Relaxed structures from a DFT study of B at the coincidence interface of Ru(0001) with N-terminated WC-type TaN(0001)

They can include metastable forms and reference structures, such as a clean host or a free molecule. Learned potentials proposed many of the starting structures, and made any amorphous part.

A slab (BN52Ru96Ta39), relaxed in r2SCAN with the first 42 atoms held:
188
Lattice="10.8172 0 0 -5.4086 9.368 0 0 0 33.39" pbc="T T F"
Ta 4.583 0.255 13.347
Ta -0.413 1.661 13.347
Ta 8.302 3.828 13.335
Ta 3.303 5.285 13.347
Ta 6.23 6.021 13.335
Ta -1.652 6.719 13.335
Ta 7.492 0.954 13.354
Ta 2.491 2.4 13.387
Ta 5.381 3.136 13.359
Ta 0.409 4.535 13.359
Ta 1.243 7.454 13.354
Ta 4.147 8.16 13.354
Ta -3.725 8.898 13.359
N -2.918 5.523 14.436
N 7.064 2.662 14.49
N -0.89 3.343 14.483
N 4.998 4.857 14.483
N -0.022 6.229 14.49
N 5.84 7.677 14.49
N -2.044 8.369 14.483
N 9.161 0.468 14.593
N 1.214 1.15 14.598
N 4.213 1.919 14.598
N 2.047 4.132 14.598
N 2.891 6.958 14.593
N 0.83 9.143 14.593
Ru 2.39 0.808 16.337
Ru 5.179 0.779 16.27
Ru 7.926 0.835 16.33
Ru -0.256 0.883 16.27
Ru 3.921 3.108 16.337
Ru 1.163 3.284 16.337
Ru 2.551 5.538 16.27
Ru 3.827 7.844 16.33
Ru 1.129 7.889 16.33
Ru 6.608 3.131 16.376
Ru -1.511 3.24 16.385
Ru 5.219 5.446 16.385
Ru -2.918 5.523 16.42
Ru -0.2 5.601 16.376
Ru -4.344 7.837 16.376
Ru -1.644 7.882 16.385
B 2.49 8.648 6.027
N 8.938 0.289 6.362
N 2.845 7.245 6.36
N 1.098 9.043 6.361
N 1.21 1.188 6.503
N 4.186 1.904 6.502
N 7.041 2.648 6.523
N -0.892 3.298 6.474
N 2.07 4.119 6.501
N 4.959 4.885 6.475
N -2.917 5.524 6.492
N 0.001 6.219 6.522
N 5.837 7.706 6.523
N -2.004 8.394 6.476
Ta 4.628 0.247 7.532
Ta -0.446 1.625 7.53
Ta 2.495 2.401 7.505
Ta 5.348 3.18 7.472
Ta 8.32 3.848 7.495
Ta 0.387 4.488 7.468
Ta 3.288 5.324 7.531
Ta 6.239 5.998 7.496
Ta -1.678 6.728 7.496
Ta -3.675 8.907 7.472
Ta 7.446 1.078 7.601
Ta 1.16 7.355 7.6
Ta 4.273 8.139 7.601
N 9.168 0.49 9.067
N 1.241 1.214 9.092
N 4.14 1.91 9.094
N 7.074 2.648 9.121
N -0.814 3.351 9.075
N 2.092 4.074 9.093
N 4.968 4.787 9.077
N -2.918 5.523 9.085
N -0.015 6.247 9.121
N 2.907 6.94 9.066
N 5.822 7.676 9.121
N -2.089 8.429 9.077
N 0.806 9.139 9.067
Ta 4.567 0.246 10.464
Ta 7.486 0.959 10.474
Ta -0.413 1.679 10.464
Ta 2.491 2.4 10.48
Ta 5.397 3.12 10.464
Ta 8.318 3.84 10.458
Ta 0.414 4.557 10.463
Ta 3.318 5.276 10.464
Ta 6.233 6.002 10.458
Ta -1.67 6.726 10.458
Ta 1.241 7.447 10.474
Ta 4.154 8.162 10.474
Ta -3.748 8.891 10.464
N -2.918 5.522 11.846
N 9.153 0.47 11.892
N 1.251 1.196 11.894
N 4.153 1.929 11.894
N 7.067 2.64 11.87
N -0.834 3.343 11.863
N 2.067 4.076 11.894
N 4.97 4.808 11.864
N -0.005 6.243 11.87
N 2.897 6.964 11.892
N 5.819 7.685 11.87
N -2.072 8.417 11.864
N 0.831 9.134 11.892
Ru 1.137 1.635 18.403
Ru 3.831 1.612 18.403
Ru 6.527 1.605 18.411
Ru 9.248 1.621 18.406
Ru -0.201 3.959 18.439
Ru 2.504 3.956 18.403
Ru 5.185 3.953 18.439
Ru 1.162 6.295 18.411
Ru 3.846 6.307 18.406
Ru -0.213 8.643 18.406
Ru 2.49 8.646 18.39
Ru -2.922 8.66 18.439
Ru 5.191 8.671 18.411
Ru 7.893 3.961 18.452
Ru -1.562 6.299 18.452
Ru 6.549 6.311 18.452
Ru -0.215 0.85 20.541
Ru 5.187 0.833 20.542
Ru 7.897 0.841 20.529
Ru 2.5 5.52 20.542
Ru 1.139 7.863 20.529
Ru 3.846 7.867 20.53
Ru 2.482 0.843 20.565
Ru -1.566 3.188 20.558
Ru 1.146 3.187 20.566
Ru 3.844 3.173 20.565
Ru 6.55 3.176 20.559
Ru -2.918 5.524 20.572
Ru -0.21 5.529 20.559
Ru 5.2 5.521 20.559
Ru -4.276 7.866 20.559
Ru -1.57 7.862 20.558
Ru 1.136 1.621 22.712
Ru 3.843 1.622 22.712
Ru 6.547 1.619 22.706
Ru 9.249 1.618 22.702
Ru -0.213 3.964 22.706
Ru 2.49 3.966 22.712
Ru 5.193 3.964 22.706
Ru 7.898 3.962 22.71
Ru -1.564 6.307 22.711
Ru 1.14 6.309 22.706
Ru 3.839 6.309 22.702
Ru 6.545 6.308 22.71
Ru -2.919 8.65 22.706
Ru -0.211 8.65 22.703
Ru 2.49 8.648 22.693
Ru 5.191 8.649 22.706
Ru -0.217 0.841 24.835
Ru 2.488 0.842 24.841
Ru 5.193 0.841 24.835
Ru 7.898 0.84 24.835
Ru -1.567 3.183 24.837
Ru 1.137 3.184 24.84
Ru 3.84 3.183 24.84
Ru 6.544 3.182 24.839
Ru -2.921 5.526 24.841
Ru -0.214 5.526 24.839
Ru 2.488 5.527 24.835
Ru 5.191 5.525 24.837
Ru -4.273 7.869 24.839
Ru -1.568 7.87 24.838
Ru 1.137 7.869 24.835
Ru 3.839 7.868 24.835
Ru 1.139 1.624 26.887
Ru 3.84 1.624 26.887
Ru 6.548 1.621 26.884
Ru 9.25 1.622 26.884
Ru -0.213 3.966 26.883
Ru 2.489 3.964 26.887
Ru 5.193 3.963 26.883
Ru 7.899 3.963 26.881
Ru -1.565 6.308 26.881
Ru 1.138 6.31 26.884
Ru 3.841 6.308 26.884
Ru 6.544 6.307 26.881
Ru -0.214 8.649 26.884
Ru 2.489 8.649 26.881
Ru 5.191 8.648 26.884
Ru -2.921 8.651 26.884

A slab (BN52Ru95Ta39), relaxed in r2SCAN with the first 42 atoms held:
187
Lattice="10.8172 0 0 -5.4086 9.368 0 0 0 33.39" pbc="T T F"
Ta 4.583 0.255 13.347
Ta -0.413 1.661 13.347
Ta 8.302 3.828 13.335
Ta 3.303 5.285 13.347
Ta 6.23 6.021 13.335
Ta -1.652 6.719 13.335
Ta 7.492 0.954 13.354
Ta 2.491 2.4 13.387
Ta 5.381 3.136 13.359
Ta 0.409 4.535 13.359
Ta 1.243 7.454 13.354
Ta 4.147 8.16 13.354
Ta -3.725 8.898 13.359
N -2.918 5.523 14.436
N 7.064 2.662 14.49
N -0.89 3.343 14.483
N 4.998 4.857 14.483
N -0.022 6.229 14.49
N 5.84 7.677 14.49
N -2.044 8.369 14.483
N 9.161 0.468 14.593
N 1.214 1.15 14.598
N 4.213 1.919 14.598
N 2.047 4.132 14.598
N 2.891 6.958 14.593
N 0.83 9.143 14.593
Ru 2.39 0.808 16.337
Ru 5.179 0.779 16.27
Ru 7.926 0.835 16.33
Ru -0.256 0.883 16.27
Ru 3.921 3.108 16.337
Ru 1.163 3.284 16.337
Ru 2.551 5.538 16.27
Ru 3.827 7.844 16.33
Ru 1.129 7.889 16.33
Ru 6.608 3.131 16.376
Ru -1.511 3.24 16.385
Ru 5.219 5.446 16.385
Ru -2.918 5.523 16.42
Ru -0.2 5.601 16.376
Ru -4.344 7.837 16.376
Ru -1.644 7.882 16.385
N 9.145 0.488 6.51
N 1.241 1.208 6.515
N 4.154 1.928 6.515
N 7.064 2.648 6.507
N -0.841 3.37 6.507
N 2.074 4.09 6.515
N 4.987 4.812 6.507
N -2.919 5.531 6.499
N -0.006 6.25 6.507
N 2.907 6.973 6.51
N 5.818 7.695 6.507
N -2.087 8.412 6.507
N 0.825 9.133 6.51
Ta 4.567 0.24 7.512
Ta 7.479 0.961 7.509
Ta -0.422 1.685 7.511
Ta 2.49 2.402 7.522
Ta 5.399 3.123 7.512
Ta 8.312 3.844 7.501
Ta 0.411 4.561 7.512
Ta 3.324 5.283 7.512
Ta 6.235 6.008 7.501
Ta -1.67 6.725 7.501
Ta 1.243 7.444 7.509
Ta 4.155 8.17 7.509
Ta -3.749 8.891 7.511
N 9.148 0.476 9.092
N 1.248 1.2 9.099
N 4.152 1.922 9.099
N 7.064 2.636 9.089
N -0.834 3.356 9.09
N 2.074 4.076 9.1
N 4.981 4.8 9.09
N -2.918 5.522 9.081
N 0 6.241 9.089
N 2.905 6.964 9.092
N 5.819 7.689 9.089
N -2.083 8.41 9.09
N 0.829 9.126 9.092
Ta 4.573 0.242 10.469
Ta 7.484 0.959 10.468
Ta -0.419 1.676 10.469
Ta 2.491 2.4 10.486
Ta 5.4 3.123 10.469
Ta 8.315 3.838 10.456
Ta 0.411 4.558 10.469
Ta 3.319 5.282 10.469
Ta 6.233 6.005 10.456
Ta -1.667 6.724 10.456
Ta 1.243 7.445 10.467
Ta 4.155 8.164 10.467
Ta -3.746 8.887 10.469
N -2.918 5.522 11.846
N 9.152 0.469 11.89
N 1.253 1.196 11.896
N 4.152 1.93 11.896
N 7.067 2.638 11.869
N -0.836 3.344 11.866
N 2.068 4.074 11.896
N 4.972 4.809 11.866
N -0.003 6.244 11.869
N 2.897 6.965 11.89
N 5.817 7.686 11.869
N -2.072 8.415 11.866
N 0.832 9.134 11.89
Ru 1.136 1.636 18.405
Ru 3.831 1.611 18.402
Ru 6.528 1.604 18.411
Ru 9.247 1.622 18.405
Ru -0.2 3.957 18.44
Ru 2.504 3.955 18.401
Ru 5.186 3.952 18.439
Ru 1.16 6.294 18.421
Ru 3.848 6.307 18.405
Ru -0.214 8.642 18.404
Ru 2.493 8.646 18.39
Ru -2.919 8.658 18.441
Ru 5.191 8.671 18.412
Ru 7.893 3.961 18.454
Ru -1.562 6.299 18.453
Ru 6.55 6.31 18.451
Ru -0.215 0.849 20.542
Ru 5.186 0.834 20.54
Ru 7.898 0.843 20.528
Ru 2.503 5.519 20.538
Ru 1.139 7.863 20.527
Ru 3.847 7.866 20.536
Ru 2.482 0.842 20.565
Ru -1.565 3.188 20.561
Ru 1.142 3.187 20.575
Ru 3.846 3.169 20.563
Ru 6.55 3.174 20.562
Ru -2.916 5.524 20.575
Ru -0.208 5.529 20.559
Ru 5.205 5.519 20.556
Ru -4.276 7.865 20.56
Ru -1.57 7.858 20.567
Ru 1.134 1.622 22.715
Ru 3.846 1.621 22.708
Ru 6.545 1.612 22.712
Ru 9.249 1.618 22.7
Ru -0.213 3.97 22.715
Ru 2.488 3.955 22.692
Ru 5.188 3.963 22.711
Ru 7.9 3.962 22.716
Ru -1.557 6.301 22.72
Ru 1.14 6.306 22.708
Ru 3.847 6.308 22.689
Ru 6.546 6.306 22.708
Ru -2.917 8.644 22.709
Ru 5.188 8.646 22.707
Ru -0.22 8.651 22.684
Ru 2.496 8.652 22.679
Ru -0.214 0.836 24.835
Ru 2.488 0.84 24.839
Ru 5.188 0.831 24.845
Ru 7.905 0.84 24.842
Ru -1.573 3.18 24.843
Ru 1.13 3.18 24.838
Ru 6.535 3.175 24.831
Ru -2.924 5.518 24.846
Ru 2.487 5.526 24.803
Ru 5.196 5.528 24.845
Ru -4.274 7.871 24.839
Ru -1.572 7.862 24.836
Ru 1.139 7.864 24.8
Ru 3.841 7.866 24.829
Ru 3.832 3.181 24.85
Ru -0.175 5.547 24.868
B 1.621 6.586 26.495
Ru 1.135 1.595 26.893
Ru 3.842 1.622 26.883
Ru 6.55 1.613 26.885
Ru 9.27 1.645 26.881
Ru -0.249 3.943 26.881
Ru 7.872 3.943 26.881
Ru 2.488 3.962 26.879
Ru 5.19 3.965 26.884
Ru -1.602 6.285 26.881
Ru 3.814 6.285 26.881
Ru 6.573 6.314 26.88
Ru -0.211 8.645 26.875
Ru 2.457 8.631 26.877
Ru 5.197 8.647 26.887
Ru -2.945 8.66 26.889

A slab (BN52Ru96Ta39), relaxed in r2SCAN with the first 42 atoms held:
188
Lattice="10.8172 0 0 -5.4086 9.368 0 0 0 33.39" pbc="T T F"
Ta 4.583 0.255 13.347
Ta -0.413 1.661 13.347
Ta 8.302 3.828 13.335
Ta 3.303 5.285 13.347
Ta 6.23 6.021 13.335
Ta -1.652 6.719 13.335
Ta 7.492 0.954 13.354
Ta 2.491 2.4 13.387
Ta 5.381 3.136 13.359
Ta 0.409 4.535 13.359
Ta 1.243 7.454 13.354
Ta 4.147 8.16 13.354
Ta -3.725 8.898 13.359
N -2.918 5.523 14.436
N 7.064 2.662 14.49
N -0.89 3.343 14.483
N 4.998 4.857 14.483
N -0.022 6.229 14.49
N 5.84 7.677 14.49
N -2.044 8.369 14.483
N 9.161 0.468 14.593
N 1.214 1.15 14.598
N 4.213 1.919 14.598
N 2.047 4.132 14.598
N 2.891 6.958 14.593
N 0.83 9.143 14.593
Ru 2.39 0.808 16.337
Ru 5.179 0.779 16.27
Ru 7.926 0.835 16.33
Ru -0.256 0.883 16.27
Ru 3.921 3.108 16.337
Ru 1.163 3.284 16.337
Ru 2.551 5.538 16.27
Ru 3.827 7.844 16.33
Ru 1.129 7.889 16.33
Ru 6.608 3.131 16.376
Ru -1.511 3.24 16.385
Ru 5.219 5.446 16.385
Ru -2.918 5.523 16.42
Ru -0.2 5.601 16.376
Ru -4.344 7.837 16.376
Ru -1.644 7.882 16.385
N 9.145 0.488 6.51
N 1.241 1.208 6.515
N 4.154 1.928 6.515
N 7.065 2.649 6.506
N -0.841 3.37 6.507
N 2.074 4.09 6.515
N 4.987 4.812 6.507
N -2.919 5.531 6.499
N -0.006 6.25 6.507
N 2.907 6.973 6.51
N 5.818 7.695 6.507
N -2.087 8.412 6.507
N 0.825 9.133 6.51
Ta 4.567 0.24 7.512
Ta 7.479 0.962 7.509
Ta -0.422 1.685 7.511
Ta 2.49 2.402 7.522
Ta 5.399 3.123 7.512
Ta 8.312 3.844 7.501
Ta 0.411 4.561 7.512
Ta 3.324 5.283 7.512
Ta 6.235 6.008 7.501
Ta -1.67 6.725 7.501
Ta 1.243 7.444 7.509
Ta 4.155 8.17 7.509
Ta -3.749 8.891 7.511
N 9.148 0.476 9.092
N 1.248 1.2 9.099
N 4.152 1.922 9.1
N 7.063 2.636 9.089
N -0.834 3.356 9.09
N 2.074 4.076 9.1
N 4.981 4.8 9.09
N -2.918 5.522 9.081
N 0 6.241 9.089
N 2.905 6.964 9.092
N 5.819 7.689 9.089
N -2.083 8.41 9.09
N 0.828 9.126 9.092
Ta 4.573 0.242 10.469
Ta 7.484 0.959 10.467
Ta -0.419 1.676 10.469
Ta 2.491 2.4 10.486
Ta 5.4 3.123 10.469
Ta 8.315 3.838 10.456
Ta 0.411 4.558 10.469
Ta 3.319 5.282 10.469
Ta 6.233 6.005 10.456
Ta -1.667 6.724 10.456
Ta 1.243 7.445 10.468
Ta 4.155 8.164 10.467
Ta -3.746 8.887 10.469
N -2.918 5.522 11.846
N 9.152 0.469 11.89
N 1.253 1.197 11.896
N 4.152 1.93 11.896
N 7.067 2.638 11.869
N -0.836 3.344 11.866
N 2.068 4.074 11.896
N 4.972 4.809 11.866
N -0.003 6.245 11.869
N 2.897 6.965 11.89
N 5.817 7.686 11.869
N -2.072 8.415 11.866
N 0.832 9.134 11.89
Ru 1.136 1.635 18.401
Ru 3.83 1.611 18.402
Ru 6.527 1.604 18.41
Ru 9.248 1.62 18.411
Ru -0.202 3.957 18.444
Ru 2.503 3.957 18.404
Ru 5.186 3.954 18.44
Ru 1.162 6.294 18.412
Ru 3.845 6.307 18.403
Ru -0.213 8.642 18.405
Ru 2.491 8.645 18.39
Ru -2.923 8.659 18.438
Ru 5.189 8.671 18.412
Ru 7.891 3.961 18.456
Ru -1.562 6.298 18.451
Ru 6.549 6.309 18.452
Ru -0.217 0.849 20.547
Ru 5.186 0.831 20.539
Ru 7.897 0.84 20.534
Ru 2.499 5.519 20.541
Ru 1.139 7.861 20.527
Ru 3.845 7.866 20.53
Ru 2.482 0.842 20.562
Ru -1.566 3.186 20.557
Ru 1.146 3.187 20.57
Ru 3.843 3.173 20.563
Ru 6.549 3.176 20.564
Ru -2.919 5.522 20.576
Ru -0.21 5.527 20.564
Ru 5.2 5.52 20.558
Ru -4.279 7.864 20.557
Ru -1.571 7.862 20.555
Ru 1.135 1.62 22.699
Ru 3.842 1.619 22.704
Ru 6.546 1.617 22.692
Ru 9.248 1.617 22.713
Ru -0.216 3.961 22.716
Ru 2.488 3.965 22.713
Ru 5.193 3.962 22.707
Ru 7.897 3.96 22.719
Ru -1.566 6.305 22.697
Ru 1.14 6.306 22.708
Ru 3.838 6.307 22.703
Ru 6.544 6.305 22.712
Ru -2.918 8.649 22.698
Ru -0.213 8.648 22.695
Ru 2.49 8.646 22.695
Ru 5.189 8.648 22.707
Ru -0.211 0.839 24.835
Ru 2.491 0.837 24.84
Ru 5.188 0.836 24.835
Ru 7.89 0.838 24.835
Ru -1.568 3.18 24.839
Ru 1.139 3.177 24.841
Ru 3.839 3.18 24.833
Ru 6.541 3.175 24.84
Ru -2.918 5.528 24.841
Ru -0.218 5.528 24.839
Ru 2.485 5.523 24.835
Ru 5.192 5.521 24.838
Ru -4.274 7.867 24.832
Ru -1.569 7.873 24.838
Ru 1.135 7.867 24.828
Ru 3.838 7.868 24.836
Ru 9.25 1.513 26.941
Ru 1.17 1.602 26.886
Ru 3.84 1.623 26.885
Ru 6.512 1.599 26.883
Ru -0.124 4.016 26.941
Ru 2.485 3.96 26.89
Ru 5.193 3.958 26.886
Ru 7.804 4.015 26.941
Ru -1.567 6.344 26.88
Ru 1.133 6.306 26.887
Ru 3.839 6.306 26.879
Ru 6.544 6.303 26.884
Ru -2.924 8.648 26.881
Ru -0.215 8.646 26.882
Ru 2.488 8.649 26.885
Ru 5.189 8.648 26.887
B -1.569 3.182 28.056

A slab (N52Ru96Ta39), relaxed in r2SCAN with the first 42 atoms held:
187
Lattice="10.8172 0 0 -5.4086 9.368 0 0 0 33.39" pbc="T T F"
Ta 4.583 0.255 13.347
Ta -0.413 1.661 13.347
Ta 8.302 3.828 13.335
Ta 3.303 5.285 13.347
Ta 6.23 6.021 13.335
Ta -1.652 6.719 13.335
Ta 7.492 0.954 13.354
Ta 2.491 2.4 13.387
Ta 5.381 3.136 13.359
Ta 0.409 4.535 13.359
Ta 1.243 7.454 13.354
Ta 4.147 8.16 13.354
Ta -3.725 8.898 13.359
N -2.918 5.523 14.436
N 7.064 2.662 14.49
N -0.89 3.343 14.483
N 4.998 4.857 14.483
N -0.022 6.229 14.49
N 5.84 7.677 14.49
N -2.044 8.369 14.483
N 9.161 0.468 14.593
N 1.214 1.15 14.598
N 4.213 1.919 14.598
N 2.047 4.132 14.598
N 2.891 6.958 14.593
N 0.83 9.143 14.593
Ru 2.39 0.808 16.337
Ru 5.179 0.779 16.27
Ru 7.926 0.835 16.33
Ru -0.256 0.883 16.27
Ru 3.921 3.108 16.337
Ru 1.163 3.284 16.337
Ru 2.551 5.538 16.27
Ru 3.827 7.844 16.33
Ru 1.129 7.889 16.33
Ru 6.608 3.131 16.376
Ru -1.511 3.24 16.385
Ru 5.219 5.446 16.385
Ru -2.918 5.523 16.42
Ru -0.2 5.601 16.376
Ru -4.344 7.837 16.376
Ru -1.644 7.882 16.385
N 9.145 0.488 6.51
N 1.241 1.207 6.515
N 4.154 1.928 6.515
N 7.065 2.648 6.507
N -0.84 3.37 6.507
N 2.073 4.09 6.515
N 4.987 4.812 6.507
N -2.919 5.532 6.499
N -0.006 6.251 6.506
N 2.906 6.973 6.51
N 5.818 7.694 6.507
N -2.086 8.412 6.507
N 0.825 9.133 6.51
Ta 4.567 0.24 7.512
Ta 7.479 0.962 7.508
Ta -0.422 1.685 7.511
Ta 2.49 2.402 7.523
Ta 5.399 3.123 7.512
Ta 8.312 3.844 7.502
Ta 0.411 4.561 7.512
Ta 3.324 5.283 7.512
Ta 6.235 6.007 7.502
Ta -1.67 6.725 7.501
Ta 1.242 7.444 7.508
Ta 4.156 8.17 7.508
Ta -3.749 8.891 7.512
N 9.148 0.476 9.092
N 1.248 1.2 9.099
N 4.151 1.922 9.1
N 7.063 2.636 9.089
N -0.834 3.356 9.09
N 2.074 4.076 9.1
N 4.981 4.8 9.09
N -2.918 5.522 9.081
N -0.001 6.241 9.089
N 2.905 6.963 9.092
N 5.819 7.689 9.089
N -2.084 8.41 9.09
N 0.828 9.126 9.092
Ta 4.573 0.242 10.469
Ta 7.484 0.959 10.467
Ta -0.419 1.676 10.469
Ta 2.491 2.4 10.486
Ta 5.4 3.123 10.469
Ta 8.315 3.838 10.456
Ta 0.411 4.558 10.469
Ta 3.319 5.282 10.469
Ta 6.233 6.005 10.456
Ta -1.667 6.724 10.456
Ta 1.242 7.445 10.467
Ta 4.155 8.164 10.467
Ta -3.747 8.887 10.469
N -2.918 5.523 11.846
N 9.152 0.469 11.89
N 1.253 1.197 11.896
N 4.152 1.93 11.896
N 7.067 2.638 11.869
N -0.836 3.344 11.866
N 2.067 4.074 11.896
N 4.972 4.809 11.866
N -0.003 6.244 11.869
N 2.897 6.965 11.89
N 5.817 7.686 11.869
N -2.072 8.415 11.866
N 0.832 9.134 11.89
Ru 1.137 1.633 18.403
Ru 3.831 1.609 18.403
Ru 6.528 1.603 18.41
Ru 9.248 1.619 18.406
Ru -0.2 3.956 18.439
Ru 2.504 3.954 18.403
Ru 5.185 3.951 18.439
Ru 1.162 6.293 18.411
Ru 3.846 6.304 18.406
Ru -0.213 8.64 18.406
Ru 2.491 8.644 18.39
Ru -2.921 8.657 18.439
Ru 5.191 8.668 18.411
Ru 7.893 3.959 18.452
Ru -1.561 6.296 18.452
Ru 6.549 6.308 18.452
Ru -0.215 0.844 20.541
Ru 5.188 0.828 20.541
Ru 7.897 0.836 20.529
Ru 2.501 5.514 20.542
Ru 1.139 7.857 20.529
Ru 3.846 7.862 20.53
Ru 2.483 0.838 20.566
Ru -1.566 3.182 20.558
Ru 1.147 3.181 20.566
Ru 3.845 3.167 20.566
Ru 6.551 3.171 20.558
Ru -2.917 5.519 20.572
Ru -0.21 5.524 20.559
Ru 5.201 5.516 20.559
Ru -4.275 7.861 20.559
Ru -1.569 7.857 20.558
Ru 1.137 1.613 22.712
Ru 3.844 1.613 22.712
Ru 6.548 1.611 22.706
Ru 9.25 1.61 22.703
Ru -0.212 3.955 22.706
Ru 2.491 3.958 22.712
Ru 5.194 3.955 22.706
Ru 7.899 3.954 22.71
Ru -1.563 6.299 22.711
Ru 1.141 6.301 22.706
Ru 3.84 6.301 22.703
Ru 6.546 6.3 22.71
Ru -2.917 8.641 22.706
Ru -0.209 8.642 22.703
Ru 2.491 8.64 22.692
Ru 5.192 8.641 22.706
Ru -0.216 0.831 24.835
Ru 2.489 0.831 24.841
Ru 5.195 0.831 24.835
Ru 7.899 0.83 24.835
Ru -1.565 3.172 24.838
Ru 1.138 3.173 24.841
Ru 3.842 3.172 24.841
Ru 6.545 3.172 24.838
Ru -2.919 5.515 24.841
Ru -0.213 5.515 24.839
Ru 2.49 5.516 24.835
Ru 5.192 5.514 24.837
Ru -4.272 7.859 24.839
Ru -1.566 7.859 24.838
Ru 1.139 7.859 24.835
Ru 3.84 7.857 24.835
Ru 1.14 1.612 26.888
Ru 3.842 1.612 26.888
Ru 6.55 1.609 26.884
Ru 9.252 1.609 26.884
Ru -0.212 3.954 26.884
Ru 2.491 3.952 26.888
Ru 5.195 3.951 26.883
Ru 7.9 3.951 26.881
Ru -1.564 6.296 26.882
Ru 1.14 6.298 26.884
Ru 3.843 6.295 26.884
Ru 6.546 6.295 26.882
Ru -2.919 8.638 26.884
Ru -0.212 8.637 26.884
Ru 2.491 8.637 26.882
Ru 5.193 8.636 26.884
